Relaxed surfaces of ScZrLa2N4 (P-3m1)

Miller indices refer to the conventional cell with roughly a = 3.4 Å, c = 11.7 Å. A slab's termination, or an adsorbate's site, needn't be the most stable one. Unless it was free, the lattice is the bulk crystal's, which may come from another functional.

A (10-10) slab (8 La, 16 N, 4 Sc and 4 Zr atoms), relaxed in r2SCAN:
32
Lattice="3.3798 0 0 0 11.6805 0 0 0 28.3237" pbc="T T F"
La 1.69 2.857 7.882
N 0 1.437 8.906
N 0 4.495 8.962
Sc 1.69 0.126 9.974
Zr 1.69 5.654 9.956
N 0 6.939 10.731
N 0 10.551 10.719
La 0 2.843 10.897
La 1.69 8.827 11.379
N 1.69 1.21 11.793
N 1.69 4.632 11.766
Zr 0 5.898 12.735
Sc 0 11.627 12.715
N 1.69 7.072 13.632
N 1.69 10.379 13.609
La 1.69 2.852 13.78
La 0 8.829 14.544
N 0 1.302 14.715
N 0 4.609 14.691
Sc 1.69 0.053 15.609
Zr 1.69 5.782 15.588
N 0 10.47 16.531
N 0 7.048 16.558
La 0 2.853 16.944
La 1.69 8.838 17.426
N 1.69 1.13 17.604
N 1.69 4.742 17.593
Zr 0 6.027 18.368
Sc 0 11.555 18.35
N 1.69 7.186 19.362
N 1.69 10.244 19.418
La 0 8.823 20.442

A (10-13) slab (20 La, 40 N, 10 Sc and 10 Zr atoms), relaxed in r2SCAN:
80
Lattice="6.7596 0 0 1.6899 14.6131 0 0 0 27.3381" pbc="T T F"
Zr 6.762 4.483 8.177
La 1.669 7.921 8.75
La 5.091 7.911 8.748
N 6.761 2.543 8.788
La 0 0.001 9.025
N 3.383 2.229 8.976
N 3.387 9.511 8.989
N 6.753 9.516 9.044
La 5.071 14.574 9.005
N 3.346 12.672 9.125
N 6.793 12.666 9.107
Sc 5.07 11.142 9.226
Sc 1.691 11.163 9.216
N 1.484 5.034 9.409
N 5.278 5.031 9.413
Zr 1.774 2.822 10.139
Zr 4.989 2.823 10.138
N 1.648 0.711 10.922
N 5.113 0.711 10.925
La 3.381 5.858 10.995
La 6.76 5.905 11.205
N 1.691 7.753 11.231
N 5.069 7.752 11.235
N 1.687 10.904 11.319
N 5.073 10.904 11.309
Sc 3.38 9.309 11.373
Sc 6.759 9.328 11.384
La 3.375 12.848 11.559
La 6.767 12.85 11.551
N 3.379 3.31 11.672
N 6.763 3.243 11.8
Zr 3.38 1.113 12.518
Zr 6.761 1.163 12.457
N 1.677 13.623 13.372
N 5.082 13.626 13.364
La 1.697 4.113 13.475
La 5.064 4.103 13.477
N 3.379 9.146 13.588
N 3.38 6.007 13.667
N 6.761 6.01 13.75
Sc 1.69 7.578 13.669
Sc 5.07 7.578 13.669
N 6.76 9.148 13.671
La 1.683 11.042 13.863
La 5.076 11.053 13.861
N 1.703 1.532 13.966
N 5.058 1.53 13.974
Zr 6.76 14.042 14.82
Zr 3.379 13.992 14.881
N 3.376 11.912 15.538
N 6.76 11.845 15.666
La 3.373 2.306 15.787
La 6.765 2.307 15.779
N 1.693 4.252 16.019
N 5.067 4.251 16.029
Sc 3.38 5.828 15.954
Sc 6.76 5.846 15.965
N 1.689 7.402 16.107
N 5.071 7.403 16.103
La 3.379 9.25 16.133
La 6.759 9.298 16.343
N 1.731 14.444 16.416
N 5.026 14.444 16.413
Zr 1.606 12.333 17.199
Zr 5.15 12.332 17.201
N 1.895 10.121 17.929
N 4.861 10.124 17.926
Sc 1.689 3.992 18.122
Sc 5.07 4.013 18.112
N 3.347 2.489 18.231
N 6.794 2.483 18.214
La 1.69 0.542 18.313
La 5.069 0.581 18.333
N 3.387 5.64 18.294
N 6.752 5.644 18.349
N 6.757 12.926 18.362
N 3.379 12.612 18.55
La 1.711 7.234 18.588
La 5.049 7.244 18.59
Zr 3.378 10.672 19.161

A (0001) slab (4 La, 8 N, 2 Sc and 2 Zr atoms), relaxed in r2SCAN with the first 6 atoms held:
16
Lattice="3.3798 0 0 0 5.854 0 0 0 27.3205" pbc="T T F"
N 1.69 0.976 11.943
N 0 3.903 11.943
La 0 1.951 13.544
La 1.69 4.878 13.544
N 1.69 0.976 15.306
N 0 3.903 15.306
La 1.69 0.757 8.092
N 0 1.766 9.334
N 1.69 4.992 9.596
Sc 1.69 3.047 10.536
Sc 0 5.824 10.726
Zr 1.69 2.87 16.461
Zr 0 0.017 16.636
N 0 2.031 17.634
N 1.69 4.763 17.802
La 0 3.686 19.202

A (01-13) slab (20 La, 40 N, 10 Sc and 10 Zr atoms), relaxed in r2SCAN:
80
Lattice="6.7596 0 0 -1.6899 14.6131 0 0 0 27.3381" pbc="T T F"
Sc 0.003 0.246 8.206
La -0.028 11.546 8.708
La 3.411 11.561 8.706
N 0.005 2.147 8.88
N 3.38 2.496 8.985
La 3.383 4.658 9.006
N 1.701 9.715 9.027
La 0.006 4.495 9.065
N 1.669 6.681 9.126
N 5.094 6.687 9.097
N 5.062 9.709 9.063
Zr 0 8.152 9.218
Zr 3.379 8.194 9.228
N -0.179 14.027 9.337
N 3.562 14.033 9.339
Sc 1.785 1.887 10.132
Sc 4.982 1.889 10.134
N 1.636 4.001 10.923
N 5.136 3.996 10.905
La 1.69 13.555 10.873
La 5.07 13.473 11.128
N 0.001 8.388 11.287
N 3.378 8.389 11.288
Zr 1.689 10.036 11.343
N 0.004 11.501 11.337
N 3.377 11.504 11.338
Zr 5.072 10.024 11.351
La 1.681 6.332 11.611
La 5.08 6.318 11.589
N 3.381 1.321 11.72
N -0.005 1.352 11.885
Sc 0.007 3.489 12.454
Sc 3.369 3.54 12.508
N -0.028 5.683 13.343
N 3.407 5.665 13.314
La 1.706 0.645 13.419
La 5.052 0.647 13.426
N 1.692 10.161 13.57
N 5.069 10.155 13.634
Zr 0 11.704 13.669
Zr 3.38 11.704 13.669
N 1.691 13.252 13.704
N 5.068 13.247 13.768
La -0.016 8.15 13.919
La 3.398 8.147 13.912
N 1.718 3.111 13.995
N 5.042 3.129 14.024
Sc 5.08 5.254 14.83
Sc 1.683 5.305 14.885
N 1.695 7.442 15.454
N 5.068 7.473 15.618
La 0.009 2.462 15.727
La 3.37 2.476 15.749
N -0.004 11.906 16.001
N 3.383 11.903 16
Zr 1.688 13.384 15.987
Zr 5.071 13.371 15.995
N 1.689 0.406 16.051
N 5.071 0.405 16.05
La 1.689 9.935 16.21
N 0.054 4.793 16.415
N 3.314 4.798 16.433
La 5.069 9.852 16.465
Sc -0.095 6.907 17.206
Sc 3.467 6.906 17.204
N 0.179 9.38 18.001
N 3.197 9.374 17.999
Zr 1.69 0.642 18.121
Zr 5.071 0.6 18.111
N 0.021 2.113 18.212
N 3.355 2.107 18.241
La 5.067 4.137 18.332
La 1.684 4.299 18.273
N 1.698 13.698 18.275
N 5.059 13.693 18.311
N 5.069 6.298 18.353
N 1.685 6.647 18.458
La 3.349 11.846 18.632
La 0.028 11.861 18.631
Sc 1.687 8.548 19.132

A (10-11) slab (16 La, 32 N, 8 Sc and 8 Zr atoms), relaxed in r2SCAN:
64
Lattice="6.7596 0 0 1.6899 12.0417 0 0 0 26.9969" pbc="T T F"
La 1.708 2.391 8.009
La 5.019 2.432 8.018
Zr 6.761 5.649 8.144
N 3.375 0.822 8.712
N 6.741 0.921 8.716
N 1.477 6.523 9.146
N 5.287 6.526 9.146
N 6.759 3.974 9.342
Sc 3.393 11.367 9.506
Sc 6.754 11.405 9.493
N 3.382 3.782 9.574
La 3.38 8.032 9.868
N 1.704 9.993 9.883
N 5.055 9.986 9.906
La 6.761 8.233 10.258
Zr 1.773 4.911 10.633
Zr 4.994 4.918 10.642
La 3.378 1.841 11.018
La 6.759 1.866 10.991
N 1.672 0.002 11.51
N 5.092 0.018 11.497
N 3.38 5.954 11.718
N 6.758 5.866 11.924
Sc 1.721 10.596 12.098
Sc 5.037 10.585 12.116
N 1.683 3.299 12.302
N 5.077 3.303 12.301
N 3.379 9.146 12.671
N 6.759 9.146 12.692
La 1.707 7.388 13.142
La 5.052 7.4 13.156
Zr 6.759 4.294 13.425
Zr 3.38 4.19 13.571
La 5.087 1.084 13.841
La 1.672 1.096 13.855
N 1.691 11.38 14.326
N 5.07 11.38 14.304
N 1.696 5.185 14.694
N 5.062 5.181 14.696
Sc 3.349 9.93 14.898
Sc 6.792 9.941 14.881
N 3.382 2.619 15.073
N 6.76 2.531 15.279
N 1.707 8.482 15.487
N 5.048 8.466 15.5
La 3.381 6.619 16.006
La 6.761 6.643 15.979
Zr 1.607 3.573 16.364
Zr 5.146 3.566 16.355
La 3.378 0.251 16.739
La 6.759 0.453 17.128
N 3.365 10.533 17.114
N 6.774 10.54 17.091
N 6.758 4.702 17.423
Sc 5.076 9.121 17.504
Sc 1.677 9.159 17.491
N 3.38 4.51 17.654
N 1.903 1.961 17.851
N 4.853 1.958 17.851
N 3.399 7.563 18.281
N 6.765 7.662 18.285
Zr 3.378 2.835 18.853
La 1.672 6.093 18.988
La 5.121 6.052 18.979

A (01-11) slab (16 La, 32 N, 8 Sc and 8 Zr atoms), relaxed in r2SCAN with the first 24 atoms held:
64
Lattice="6.7596 0 0 -1.6899 12.0417 0 0 0 26.7462" pbc="T T F"
N 1.69 5.67 11.428
N 5.07 5.67 11.428
N 1.69 11.768 11.912
N 5.07 11.768 11.912
Zr 0 7.088 12.079
Zr 3.38 7.088 12.079
N 1.69 2.409 12.246
N 5.07 2.409 12.246
N 1.69 8.506 12.729
N 5.07 8.506 12.729
La 0 10.451 13.248
La 3.38 10.451 13.248
Sc 0 1.423 13.498
Sc 3.38 1.423 13.498
La 1.69 4.437 13.749
La 5.07 4.437 13.749
N 0 6.382 14.267
N 3.38 6.382 14.267
N 1.69 0.437 14.751
N 5.07 0.437 14.751
Zr 1.69 7.8 14.918
Zr 5.07 7.8 14.918
N 0 3.12 15.085
N 3.38 3.12 15.085
La 1.69 3.273 7.958
La 5.07 3.273 7.957
Sc 0 0.121 8.191
Sc 3.38 0.122 8.191
N 0 4.952 8.638
N 3.38 4.951 8.638
N 0.001 11.276 9.024
N 3.38 11.275 9.024
N 0 1.818 9.31
N 3.38 1.82 9.308
Zr 1.689 6.289 9.43
Zr 5.07 6.289 9.43
N 0.001 7.733 9.902
N 3.38 7.732 9.903
La 1.69 9.599 10.204
La 5.07 9.598 10.206
Sc 1.689 0.734 10.77
Sc 5.071 0.733 10.771
La 0 3.714 10.937
La 3.379 3.713 10.936
N -0.019 9.221 15.528
N 3.373 9.27 15.587
Sc 4.969 2.219 16.09
La 1.702 11.318 16.179
La 5.056 11.347 16.213
Sc 1.759 2.198 16.588
La 0.005 5.075 16.888
La 3.447 5.153 16.962
N 1.765 7.234 17.011
N 5.02 7.258 17.024
Zr -0.005 8.562 17.525
N 3.678 1.083 17.567
N 1.73 3.939 17.612
Zr 3.358 8.672 17.576
N 0.441 0.902 17.848
N 5.155 3.614 17.752
N 1.565 9.873 18.219
N 5.257 9.886 18.275
La 5.267 1.89 19.043
La 0.003 11.471 19.18

A (01-11) slab (16 La, 32 N, 8 Sc and 8 Zr atoms), relaxed in r2SCAN with the first 26 atoms held:
64
Lattice="6.7596 0 0 -1.6899 12.0417 0 0 0 26.9969" pbc="T T F"
N 1.69 5.67 11.428
N 5.07 5.67 11.428
N 1.69 11.768 11.912
N 5.07 11.768 11.912
Zr 0 7.088 12.079
Zr 3.38 7.088 12.079
N 1.69 2.409 12.246
N 5.07 2.409 12.246
N 1.69 8.506 12.729
N 5.07 8.506 12.729
La 0 10.451 13.248
La 3.38 10.451 13.248
Sc 0 1.423 13.498
Sc 3.38 1.423 13.498
La 1.69 4.437 13.749
La 5.07 4.437 13.749
N 0 6.382 14.267
N 3.38 6.382 14.267
N 1.69 0.437 14.751
N 5.07 0.437 14.751
Zr 1.69 7.8 14.918
Zr 5.07 7.8 14.918
N 0 3.12 15.085
N 3.38 3.12 15.085
N 0 9.217 15.569
N 3.38 9.217 15.569
La 1.703 3.136 8.007
La 5.031 3.077 8.018
Sc 5.074 12.004 8.204
N -0.008 4.856 8.737
N 3.376 4.939 8.656
N -0.19 11.14 9.229
N 3.574 11.141 9.227
N -0.008 1.761 9.285
N 3.365 1.98 9.358
Zr 5.065 6.244 9.422
Zr 1.697 6.286 9.441
N 0.002 7.654 9.883
N 3.375 7.664 9.901
La 1.691 9.848 9.858
La 5.07 9.596 10.298
Sc 1.709 0.685 10.69
Sc 5.06 0.679 10.699
La 0 3.655 10.945
La 3.378 3.662 10.964
La 5.072 11.225 16.033
La 1.69 11.232 16.052
Sc 1.671 2.161 16.307
Sc 5.079 2.167 16.298
La 3.38 5.291 16.699
La -0.002 5.039 17.139
N 1.688 7.234 17.114
N 5.075 7.224 17.096
N 0.015 0.865 17.639
Zr -0.007 8.602 17.556
Zr 3.384 8.643 17.574
N 3.388 1.085 17.712
N 1.88 3.748 17.768
N 4.875 3.746 17.77
N 5.074 9.949 18.34
N 1.698 10.031 18.26
Sc 3.375 2.883 18.793
La -0.013 11.752 18.99
La 3.418 11.811 18.979

A (11-26) slab (16 La, 32 N, 8 Sc and 8 Zr atoms), relaxed in r2SCAN:
64
Lattice="5.854 0 0 0 15.4675 0 0 0 26.2258" pbc="T T F"
La 0.967 5.775 7.903
N 1.657 7.721 8.047
N 2.27 2.985 8.438
Zr 3.103 1.139 8.919
Sc 5.8 8.612 8.885
N 4.927 6.74 9.114
La 3.913 4.464 9.222
La 4.852 12.375 9.181
N 4.006 14.566 9.258
N 4.113 9.922 9.511
N 4.786 1.918 9.7
Sc 2.888 7.689 9.8
Zr 5.744 15.402 10.224
N 1.966 5.613 10.252
La 2.024 11.036 10.424
N 0.889 13.42 10.426
La 0.96 3.272 10.473
N 1.941 0.875 10.674
N 1.013 8.687 10.722
Sc 5.822 6.496 11.199
Zr 2.828 14.291 11.202
N 4.834 4.547 11.593
N 3.906 12.332 11.587
La 4.895 9.924 11.773
La 3.889 2.31 12.011
N 3.883 7.508 11.985
N 4.88 15.255 12.071
Sc 2.888 5.501 12.412
Zr 0.008 13.189 12.535
N 0.978 11.213 12.918
N 1.941 3.464 12.979
La 1.96 8.737 12.972
N 0.986 6.423 13.247
La 0.967 1.15 13.254
N 1.949 14.142 13.308
Zr 2.919 12.165 13.691
Sc 0.039 4.386 13.814
N 4.898 2.379 14.241
La 4.892 7.577 14.215
N 3.901 10.099 14.154
La 3.886 15.431 14.453
N 3.947 5.34 14.632
N 4.876 13.022 14.639
Sc 2.959 3.391 15.027
Zr 0.099 11.064 15.023
N 1.914 1.2 15.504
N 0.986 9.012 15.552
La 1.967 6.615 15.753
N 2.038 11.934 15.799
La 0.903 14.318 15.802
N 0.961 4.274 15.974
Zr 3.037 9.953 16.002
Sc 0.039 2.198 16.425
N 3.995 7.969 16.526
N 4.668 15.433 16.715
La 4.869 5.423 17.004
N 4.775 10.788 16.968
La 3.93 12.979 17.045
N 3.854 3.147 17.111
Sc 2.981 1.275 17.341
Zr 5.678 8.748 17.307
N 0.657 6.902 17.788
N 1.27 2.165 18.179
La 1.96 4.112 18.323

A (21-32) slab (20 La, 40 N, 10 Sc and 10 Zr atoms), relaxed in r2SCAN:
80
Lattice="8.9422 0 0 -2.5549 11.8883 0 0 0 26.6004" pbc="T T F"
La 5.052 2.151 7.929
La 0.45 10.275 7.902
N 0.848 4.124 8.135
N 6.496 0.608 8.541
N -1.565 10.044 8.491
Zr 2.496 5.259 8.733
Sc 5.624 11.223 8.777
La 1.457 2.079 9.011
N 3.49 0.54 9.06
N 6.469 3.805 9.156
N 4.311 6.439 9.196
La 6.212 8.063 9.304
Zr -0.557 4.824 9.555
N 4.512 9.788 9.76
Sc 2.711 11.188 9.801
N 3.236 3.721 9.912
N 1.299 6.118 10.132
N 1.18 9.66 10.283
N 0.089 0.277 10.45
La 7.114 1.938 10.526
Zr 5.18 4.904 10.458
La 3.066 7.988 10.593
Sc -0.736 10.819 10.733
N 7.036 6.102 10.976
N 0.036 3.543 11.079
La 3.843 1.777 11.48
La -0.006 7.654 11.586
N 5.739 0.055 11.675
Zr 1.927 4.681 11.776
N -1.897 9.342 11.758
Sc 5.101 10.598 11.791
N 5.742 3.356 12.231
N 3.821 5.807 12.291
La 0.684 1.511 12.597
N -0.008 11.706 12.631
Zr 7.659 4.5 12.844
La 5.73 7.454 12.812
N 3.812 9.154 12.873
Sc 1.906 10.52 12.878
N 2.574 3.132 13.299
N 0.62 5.668 13.301
Sc -1.267 10.168 13.722
N 5.769 11.534 13.728
La 6.406 1.345 13.788
Zr 4.477 4.3 13.757
La 2.509 7.289 14.003
N 0.647 8.982 13.97
N -0.627 2.993 14.309
N 6.394 5.444 14.369
Zr 1.266 4.119 14.825
Sc 4.48 10.09 14.81
N 2.535 11.346 14.842
N 6.397 8.745 14.925
La 3.2 1.146 15.015
La -0.649 7.023 15.121
N 3.157 5.256 15.521
N 5.1 2.697 15.624
Sc 1.375 9.869 15.867
La 0.128 0.812 16.007
Zr 6.956 3.896 16.142
La 5.022 6.862 16.075
N 3.104 8.522 16.151
N -0.542 11.028 16.318
N 1.894 2.682 16.468
N -0.043 5.079 16.689
Sc 6.87 9.5 16.8
N 5.069 10.9 16.841
Zr 3.75 3.976 17.045
La 5.924 0.737 17.296
N 7.825 2.361 17.405
N 5.667 4.995 17.445
N -0.296 8.259 17.541
La 1.736 6.721 17.59
Sc 3.956 9.465 17.824
Zr 0.698 3.541 17.868
N 5.64 8.191 18.06
N 2.204 10.644 18.109
N 2.346 4.676 18.465
La 7.084 6.648 18.672
La 0.189 10.413 18.698

A (10-12) slab (8 La, 16 N, 4 Sc and 4 Zr atoms), relaxed in r2SCAN:
32
Lattice="3.3798 0 0 0 13.0654 0 0 0 26.3253" pbc="T T F"
N 0 3.001 8.183
La 0 0.739 8.581
N 1.69 11.978 9.09
Zr 1.69 3.626 9.244
Sc 0 10.508 9.492
La 0 7.254 9.624
N 1.69 8.91 9.608
N 1.69 1.851 10.414
N 0 4.543 10.703
La 1.69 12.603 11.457
N 0 10.693 11.603
Zr 0 2.573 11.875
Sc 1.69 9.14 11.931
N 0 7.599 12.078
La 1.69 5.647 12.177
N 0 0.646 13.111
N 1.69 3.239 13.214
La 0 11.304 14.148
N 1.69 9.351 14.247
Sc 0 7.81 14.395
Zr 1.69 1.312 14.45
N 1.69 6.257 14.722
La 0 4.347 14.869
N 1.69 12.408 15.622
N 0 2.034 15.912
N 0 8.041 16.717
La 1.69 9.697 16.702
Sc 1.69 6.443 16.833
Zr 0 0.259 17.081
N 0 4.972 17.236
La 1.69 3.146 17.744
N 1.69 0.884 18.142

A (10-11) slab (8 La, 16 N, 4 Sc and 4 Zr atoms), relaxed in r2SCAN with the first 13 atoms held:
32
Lattice="3.3798 0 0 1.6899 12.0417 0 0 0 28.0166" pbc="T T F"
Sc 1.69 10.619 11.856
N 1.69 3.299 12.034
N 3.38 9.159 12.496
La 1.69 7.368 13.053
Zr 3.38 4.242 13.276
La 1.69 1.116 13.498
N 1.69 11.367 14.056
N 1.69 5.185 14.518
Sc 3.38 9.907 14.696
N 3.38 2.587 14.873
N 1.69 8.447 15.336
La 3.38 6.657 15.893
Zr 1.69 3.531 16.115
La 1.69 2.543 7.858
N 3.38 0.838 8.487
Sc 3.38 11.437 9.188
N 3.38 3.889 9.289
N 1.69 9.898 9.663
La 3.38 8.264 10.09
Zr 1.69 4.78 10.507
La 3.38 1.813 10.743
N 3.38 12 11.205
N 3.38 5.902 11.645
La 3.38 0.365 16.596
N 3.38 10.555 16.848
Sc 1.69 9.171 17.336
N 3.38 4.584 17.362
N 1.69 1.989 17.617
N 3.38 7.691 18.074
Zr 3.38 3.121 18.868
La 1.69 6.097 18.964
N 1.69 3.954 19.784
